Relaxed surfaces of Rb2C2N7B9 (Amm2)

Miller indices refer to the conventional cell with roughly a = 5.7 Å, b = 23.0 Å, c = 4.4 Å. A slab's termination, or an adsorbate's site, needn't be the most stable one. Unless it was free, the lattice is the bulk crystal's, which may come from another functional.

A (100) slab (36 B, 8 C, 28 N and 8 Rb atoms), relaxed in r2SCAN:
80
Lattice="8.8407 0 0 -2.2102 11.4917 0 0 0 27.2471" pbc="T T F"
Rb 4.11 2.512 8.255
Rb 6.408 8.976 8.26
B 7.413 2.554 10.712
N -0.711 3.851 10.712
B 0.759 3.867 10.712
N 1.496 5.14 10.72
B 7.386 5.098 10.741
N -0.714 6.35 10.746
B 0.754 6.392 10.716
N 3.705 6.352 10.747
N 1.5 7.64 10.707
B 2.968 7.626 10.714
B 0.782 8.937 10.719
N 1.494 0 10.82
N 5.914 -0.001 10.811
B 7.374 0.006 10.819
B 0.758 1.264 10.771
B 5.186 1.26 10.838
N 8.128 1.257 10.767
C 1.496 2.566 10.783
C 5.915 2.566 10.772
N 3.71 3.854 10.835
B 5.185 3.87 10.807
B 2.956 5.105 10.769
N 5.916 5.141 10.773
B 5.168 6.387 10.793
B -1.443 7.619 10.815
N 5.921 7.638 10.838
C -0.715 8.925 10.798
C 3.707 8.925 10.777
N 1.498 10.235 10.768
B 2.969 10.228 10.766
B 0.744 11.485 10.825
N 3.709 1.257 10.87
B 2.975 2.554 10.868
B 5.186 8.938 10.862
B -1.444 10.231 10.853
N 5.92 10.234 10.867
Rb -0.171 2.66 13.555
Rb 2.023 8.834 13.553
Rb 4.25 2.66 13.692
Rb 6.444 8.834 13.694
N 1.494 -0.001 16.436
B 2.954 0.006 16.428
N 5.914 0 16.427
B 0.765 1.26 16.409
N 8.13 1.257 16.377
B 7.395 2.554 16.379
N -0.711 3.854 16.412
B 0.765 3.87 16.44
N 1.501 7.638 16.409
B 2.977 7.619 16.433
B 0.765 8.938 16.385
C 3.706 8.925 16.449
N 1.499 10.234 16.38
B 2.976 10.231 16.394
B 5.164 11.485 16.422
N 3.708 1.257 16.48
B 5.178 1.264 16.476
C 1.494 2.566 16.475
B 2.992 2.554 16.535
C 5.917 2.566 16.464
N 3.71 3.851 16.535
B 5.179 3.867 16.535
N 1.496 5.141 16.475
B 2.965 5.098 16.506
N 5.916 5.14 16.527
B 7.377 5.105 16.478
N 3.706 6.35 16.501
N -0.715 6.352 16.5
B 0.748 6.387 16.454
B 5.175 6.392 16.531
B -1.453 7.626 16.533
N 5.92 7.64 16.54
C -0.713 8.925 16.47
B 5.203 8.937 16.528
B -1.452 10.228 16.481
N 5.918 10.235 16.479
Rb -0.31 2.512 18.992
Rb 1.988 8.976 18.988

A (131) slab (36 B, 8 C, 28 N and 8 Rb atoms), relaxed in r2SCAN with the first 28 atoms held:
80
Lattice="7.1923 0 0 -3.1172 12.6261 0 0 0 27.5632" pbc="T T F"
Rb 3.234 10.748 11.546
N 3.079 0.58 12.209
B 3.537 1.959 12.191
C 4.437 4.746 12.19
B 4.888 6.174 12.204
N -1.399 8.948 12.19
B -0.953 10.365 12.206
Rb 0.518 4.517 12.542
B 2.178 0.066 13.245
N 3.076 2.852 13.248
B 4.888 8.471 13.249
B 3.522 4.272 13.264
N 4.438 7.083 13.252
N -1.4 11.309 13.266
N 1.72 0.959 14.297
B 2.171 2.355 14.297
N 3.077 5.214 14.321
B 3.542 6.606 14.299
C 4.437 9.419 14.316
B -2.305 10.844 14.33
Rb 0.518 9.304 14.72
B 0.82 0.515 15.365
C 1.721 3.302 15.363
B 2.171 4.729 15.377
N 3.077 7.504 15.363
B 3.522 8.92 15.38
N -2.755 11.761 15.383
Rb 4.993 3.073 15.715
Rb -1.091 12.042 7.913
N 0.218 3.633 8.161
C 3.165 12.073 8.175
N 1.803 8.022 8.284
B 0.407 4.904 8.44
B 6.222 0.799 8.473
B 1.799 9.311 8.465
Rb 3.553 5.843 8.693
B -0.798 3.3 9.114
N 1.368 10.441 9.099
B 1.968 11.817 9.074
N 5.845 1.952 9.16
C 0.244 6.122 9.179
B 0.708 7.551 9.171
N 4.438 0.126 10.089
B 4.872 1.5 10.139
N 5.847 4.262 10.111
N 0.063 8.494 10.131
B 0.408 9.914 10.128
B -0.85 5.674 10.156
N 4.417 2.416 11.143
B 4.89 3.805 11.129
B -0.892 8.035 11.142
C -0.071 10.876 11.14
B 0.388 12.293 11.13
N -1.357 6.644 11.16
N 0.368 1.408 16.447
N 1.728 5.643 16.423
B 2.168 7.033 16.407
N 3.064 9.882 16.414
B 3.508 11.269 16.392
B 0.831 2.822 16.459
B 6.61 0.928 17.447
B 0.84 5.158 17.435
B 2.121 9.408 17.39
N 2.983 12.175 17.419
N 0.367 3.775 17.527
C 1.676 7.99 17.451
Rb 4.616 7.717 18.417
N 1.541 10.368 18.374
B 1.961 11.758 18.414
C 6.15 1.917 18.537
N 0.325 6.119 18.478
B 0.689 7.551 18.49
B -0.591 3.346 18.595
B 0.688 9.557 19.08
B 5.219 1.088 19.221
Rb 1.968 1.462 19.347
B -0.439 5.329 19.283
N 4.489 0.004 19.399
N 0.027 8.483 19.443
N 6.112 4.263 19.648

A (010) slab (9 B, 2 C, 7 N and 2 Rb atoms), relaxed in r2SCAN with the first 6 atoms held:
20
Lattice="4.4204 0 0 0 5.6736 0 0 0 26.1338" pbc="T T F"
B 0.76 2.837 11.82
N 3.708 2.837 11.803
N 1.494 2.837 13.091
B 2.958 2.837 13.053
B 0.748 2.837 14.339
N 3.704 2.837 14.301
N 1.459 2.837 7.861
B 2.687 2.837 8.296
B 0.775 2.837 9.146
N 3.715 2.837 9.219
Rb 4.309 0 10.293
C 1.483 2.837 10.5
B 2.972 2.837 10.543
B 2.959 2.837 15.548
N 1.497 2.837 15.588
B 0.795 2.837 16.887
C 3.735 2.837 16.864
B 2.696 2.837 17.829
Rb 0.345 0 18.013
N 1.445 2.837 18.23

A (031) slab (54 B, 12 C, 42 N and 12 Rb atoms), relaxed in r2SCAN with the first 42 atoms held:
120
Lattice="11.3471 0 0 0 13.2674 0 0 0 27.3863" pbc="T T F"
Rb 0 0.164 11.779
Rb 5.674 0.164 11.779
N 2.837 1.484 11.939
N 8.51 1.484 11.939
B 2.837 2.941 11.914
B 8.51 2.941 11.914
N 2.837 5.868 11.917
N 8.51 5.868 11.917
B 2.837 7.356 11.936
B 8.51 7.356 11.936
N 2.837 10.313 11.922
N 8.51 10.313 11.922
B 2.837 11.772 11.918
B 8.51 11.772 11.918
Rb 0 6.667 12.979
Rb 5.674 6.667 12.979
B 2.837 0.763 13.222
B 8.51 0.763 13.222
N 2.837 3.65 13.183
N 8.51 3.65 13.183
B 2.837 5.117 13.183
B 8.51 5.117 13.183
N 2.837 8.116 13.212
N 8.51 8.116 13.212
B 2.837 9.584 13.185
B 8.51 9.584 13.185
C 2.837 12.535 13.206
C 8.51 12.535 13.206
N 2.837 1.497 14.493
N 8.51 1.497 14.493
B 2.837 2.951 14.471
B 8.51 2.951 14.471
C 2.837 5.88 14.469
C 8.51 5.88 14.469
B 2.837 7.377 14.486
B 8.51 7.377 14.486
N 2.837 10.295 14.469
N 8.51 10.295 14.469
B 2.837 11.78 14.489
B 8.51 11.78 14.489
Rb 0 11.222 15.608
Rb 5.674 11.222 15.608
Rb 0 6.961 7.205
Rb 0 1.897 7.403
N 2.501 8.084 8.028
N 8.846 8.084 8.028
N 2.698 12.419 8.049
N 8.649 12.419 8.049
N 2.198 3.693 8.067
N 9.149 3.693 8.067
B 2.682 0.414 8.419
B 8.665 0.414 8.419
B 2.413 4.897 8.494
B 8.934 4.897 8.494
B 2.55 9.308 8.514
B 8.797 9.308 8.514
Rb 5.674 8.745 8.911
B 2.672 7.369 9.335
B 8.675 7.369 9.335
B 2.747 11.792 9.329
B 8.601 11.792 9.329
C 2.613 1.49 9.356
C 8.734 1.49 9.356
B 2.532 2.978 9.351
B 8.815 2.978 9.351
N 2.612 5.899 9.391
N 8.735 5.899 9.391
N 2.728 10.326 9.405
N 8.619 10.326 9.405
N 2.725 3.699 10.644
N 8.622 3.699 10.644
C 2.88 8.083 10.632
C 8.468 8.083 10.632
N 2.822 12.5 10.632
N 8.525 12.5 10.632
B 2.779 0.721 10.666
B 8.568 0.721 10.666
B 2.737 5.15 10.693
B 8.61 5.15 10.693
B 2.818 9.568 10.702
B 8.529 9.568 10.702
B 2.886 0.733 15.7
B 8.461 0.733 15.7
N 2.843 3.65 15.748
N 8.504 3.65 15.748
B 2.839 5.111 15.727
B 8.508 5.111 15.727
N 2.86 8.092 15.758
N 8.487 8.092 15.758
B 2.885 9.547 15.755
B 8.462 9.547 15.755
N 2.888 12.537 15.775
N 8.459 12.537 15.775
N 2.954 1.488 16.95
N 8.393 1.488 16.95
N 2.855 5.86 17.001
N 8.492 5.86 17.001
B 2.905 7.316 17.048
B 8.442 7.316 17.048
B 2.901 2.972 17.078
B 8.446 2.972 17.078
C 2.988 10.35 17.072
C 8.359 10.35 17.072
B 3.05 11.845 17.105
B 8.297 11.845 17.105
B 3.19 0.563 17.921
B 8.157 0.563 17.921
B 2.871 4.873 17.97
B 8.476 4.873 17.97
B 2.993 9.238 17.993
B 8.354 9.238 17.993
N 3.003 7.975 18.327
N 8.344 7.975 18.327
N 3.385 12.607 18.335
N 7.962 12.607 18.335
C 2.908 3.58 18.482
C 8.439 3.58 18.482
Rb 0 3.466 19.235
Rb 5.674 11.03 19.326
Rb 5.674 4.103 19.494

A (120) slab (54 B, 12 C, 42 N and 12 Rb atoms), relaxed in r2SCAN with the first 52 atoms held:
120
Lattice="4.4204 0 0 0 25.6319 0 0 0 31.162" pbc="T T F"
B 0.759 4.899 12.479
N 3.707 4.895 12.48
N 1.496 17.711 12.48
B 2.97 17.715 12.479
N 1.492 3.767 13.037
B 2.95 3.767 13.037
B 0.74 16.583 13.037
N 3.702 16.583 13.037
B 0.759 2.636 13.596
N 3.707 2.64 13.594
N 1.496 15.455 13.594
B 2.97 15.452 13.596
C 1.493 1.466 14.174
B 2.982 1.478 14.168
B 0.772 14.294 14.168
C 3.703 14.282 14.174
Rb 4.23 7.381 14.417
Rb 2.019 20.197 14.417
N 3.708 0.313 14.743
N 1.498 13.129 14.743
B 0.76 0.298 14.75
B 2.97 13.113 14.75
B 0.748 12.008 15.296
N 3.704 11.974 15.313
N 1.494 24.79 15.313
B 2.958 24.824 15.296
N 1.494 10.889 15.849
N 3.704 23.705 15.849
B 2.958 10.855 15.866
B 0.748 23.671 15.866
B 0.76 9.749 16.411
N 3.708 9.734 16.419
N 1.498 22.55 16.419
B 2.97 22.565 16.411
Rb 4.23 2.666 16.745
Rb 2.019 15.482 16.745
C 1.493 8.581 16.988
B 2.982 8.569 16.994
B 0.772 21.385 16.994
C 3.703 21.397 16.988
B 0.759 7.411 17.566
N 3.707 7.407 17.568
N 1.496 20.223 17.568
B 2.97 20.227 17.566
N 1.492 6.279 18.125
B 2.95 6.279 18.125
B 0.74 19.095 18.125
N 3.702 19.095 18.125
B 0.759 5.148 18.683
N 3.707 5.151 18.682
N 1.496 17.967 18.682
B 2.97 17.964 18.683
B 2.647 1.089 8.721
N 1.461 1.661 8.68
B 0.767 0.336 8.913
N 3.72 0.269 8.913
B 2.683 12.822 9.148
N 1.451 13.267 9.248
B 2.977 24.597 9.242
C 3.722 11.876 9.335
C 1.49 24.692 9.273
B 0.778 11.929 9.358
Rb 4.385 3.971 9.605
B 0.757 23.421 9.638
N 3.709 23.412 9.647
N 1.489 10.644 9.673
B 2.958 10.6 9.655
N 3.699 9.426 10.117
B 0.745 9.465 10.105
Rb 4.393 15.693 10.104
N 1.49 22.246 10.132
B 2.954 22.259 10.125
N 1.488 8.327 10.631
B 2.953 8.289 10.648
B 0.745 21.115 10.678
N 3.699 21.138 10.666
B 0.754 7.189 11.212
N 3.704 7.178 11.225
B 2.963 20.006 11.241
N 1.495 20.01 11.266
C 1.49 6.045 11.847
B 2.982 6.035 11.842
B 0.774 18.861 11.852
C 3.703 18.863 11.878
Rb 4.178 25.37 11.897
Rb 2.045 12.158 12.098
Rb 4.255 10.705 19.064
C 1.493 3.999 19.284
B 2.984 4.002 19.31
B 0.772 16.828 19.32
C 3.7 16.817 19.315
Rb 1.968 23.125 19.265
B 0.752 2.857 19.921
N 3.705 2.852 19.896
N 1.494 15.684 19.937
B 2.964 15.674 19.95
N 1.489 1.725 20.496
B 2.955 1.748 20.484
N 3.698 14.536 20.531
B 0.743 14.574 20.514
B 0.744 0.604 21.037
N 3.7 0.617 21.03
N 1.489 13.436 21.045
Rb 2.183 7.17 21.058
B 2.955 13.398 21.057
N 3.699 12.218 21.489
B 0.748 12.263 21.507
N 1.499 25.082 21.515
B 2.967 25.074 21.524
Rb 2.175 18.892 21.557
B 2.988 10.933 21.804
C 1.512 10.987 21.827
N 3.661 9.596 21.914
C 3.7 23.803 21.889
B 0.767 23.898 21.92
B 0.473 10.04 22.014
B 2.977 22.527 22.249
N 1.51 22.594 22.248
B 0.437 21.773 22.441
N 3.672 21.202 22.482

A (151) slab (36 B, 8 C, 28 N and 8 Rb atoms), relaxed in r2SCAN with the first 32 atoms held:
80
Lattice="7.1923 0 0 -0.4004 14.424 0 0 0 26.7346" pbc="T T F"
N 5.794 4.279 11.38
B 3.136 13.889 11.364
B 6.258 5.642 11.665
N 1.317 10.457 11.692
C 4.437 2.184 11.976
B 1.778 11.811 11.976
Rb 0.518 1.883 12.269
B 4.888 3.573 12.304
C -0.038 8.381 12.301
N 3.076 0.103 12.591
B 0.412 9.769 12.628
Rb 3.234 8.18 12.669
B 3.522 1.485 12.92
N 5.794 6.283 12.901
B 6.239 7.661 13.228
N 1.32 12.449 13.199
N 4.438 4.23 13.527
B 1.771 13.812 13.506
B 4.888 5.584 13.829
N -0.039 10.432 13.857
B 0.42 11.782 14.142
N 3.077 2.171 14.158
B 3.542 3.534 14.443
N 5.793 8.35 14.47
C 1.721 0.077 14.754
B 6.253 9.703 14.754
Rb 4.593 14.2 15.047
B 2.171 1.466 15.082
C 4.437 6.274 15.079
Rb 0.518 6.073 15.447
B 4.888 7.661 15.406
N -0.041 12.42 15.369
Rb 4.387 5.442 8.134
N 3.305 8.065 8.446
Rb 0.025 12.032 8.533
N 6.299 0.083 8.726
B 0.26 2.854 8.727
B 3.328 9.314 8.831
B 6.505 1.43 8.899
N 1.837 6.13 9.037
B 2.158 7.486 9.198
C 0.201 4.131 9.31
N 4.468 12.44 9.25
B 4.817 13.816 9.409
B 0.722 5.547 9.681
C 2.912 10.416 9.668
N 5.673 2.239 9.836
B 3.415 11.838 9.966
B 6.215 3.561 10.177
N 1.43 8.337 10.216
N 4.453 0.128 10.465
B 1.813 9.722 10.507
B 4.806 1.5 10.717
N 0.021 6.283 10.776
B 0.443 7.662 11.06
N 2.704 12.523 11.102
N 3.229 4.101 15.747
B 0.453 13.776 15.672
N 5.761 10.341 15.999
B 3.868 5.382 16.116
N 1.723 2.173 16.307
B 6.268 11.675 16.28
B 2.217 3.532 16.62
N 4.345 8.298 16.62
N 0.379 0.12 16.926
B 4.728 9.641 16.899
B 0.744 1.552 17.191
B 3.487 7.323 17.402
N 3.852 5.857 17.486
B 6.455 13.632 17.589
C 5.819 12.389 17.662
C 1.679 4.456 17.805
B 2.412 5.841 17.917
N 2.15 7.27 17.96
N 4.155 10.35 18.051
B 4.845 11.444 18.12
B 0.771 3.458 18.244
Rb 1.268 9.797 18.188
N 0.139 2.273 18.268
Rb 4.662 3.474 18.734
